Relaxed surfaces of La2SbN (P21/m)

Miller indices refer to the conventional cell with roughly a = 4.8 Å, b = 4.8 Å, c = 9.5 Å, beta = 90.2°. A slab's termination, or an adsorbate's site, needn't be the most stable one. Unless it was free, the lattice is the bulk crystal's, which may come from another functional.

A (001) slab (4 La, 2 N and 2 Sb atoms), relaxed in r2SCAN:
8
Lattice="4.7029 0 0 0 4.8738 0 0 0 21.8898" pbc="T T F"
La 3.527 3.815 7.878
Sb 1.176 1.418 8.109
N 3.527 3.845 10.081
La 3.527 1.271 10.906
La 1.176 3.603 10.983
N 1.176 1.028 11.808
Sb 3.527 3.455 13.78
La 1.176 1.059 14.012

A (001) slab with CO added as an adsorbate (1 C, 8 La, 4 N, 1 O and 4 Sb atoms), relaxed in r2SCAN with the first 10 atoms held:
18
Lattice="4.7029 4.8738 0 -4.7029 4.8738 0 0 0 21.8898" pbc="T T F"
La -1.176 3.815 6.628
La 3.527 3.815 6.628
Sb 1.176 1.418 6.859
Sb 1.176 6.292 6.859
N -1.176 3.845 8.831
N 3.527 3.845 8.831
La -1.176 1.271 9.656
La 1.176 3.603 9.733
La -1.176 6.145 9.656
La 1.176 8.477 9.733
N -3.537 5.878 10.55
N 1.186 5.881 10.572
Sb -1.144 3.455 12.513
Sb -1.147 8.288 12.516
La -3.516 5.924 12.805
La 1.166 5.923 12.782
C -0.861 1.009 14.712
O 2.917 5.867 15.392

A (001) slab with CO added as an adsorbate (1 C, 8 La, 4 N, 1 O and 4 Sb atoms), relaxed in r2SCAN with the first 10 atoms held:
18
Lattice="4.7029 4.8738 0 -4.7029 4.8738 0 0 0 21.8898" pbc="T T F"
La -1.176 3.815 6.628
La 3.527 3.815 6.628
Sb 1.176 1.418 6.859
Sb 1.176 6.292 6.859
N -1.176 3.845 8.831
N 3.527 3.845 8.831
La -1.176 1.271 9.656
La 1.176 3.603 9.733
La -1.176 6.145 9.656
La 1.176 8.477 9.733
N -3.527 5.87 10.547
N 1.176 5.89 10.574
Sb -1.152 3.443 12.514
Sb -1.2 8.317 12.514
La -3.527 5.932 12.803
La 1.176 5.927 12.776
C -3.528 3.915 14.78
O 1.175 7.924 15.53
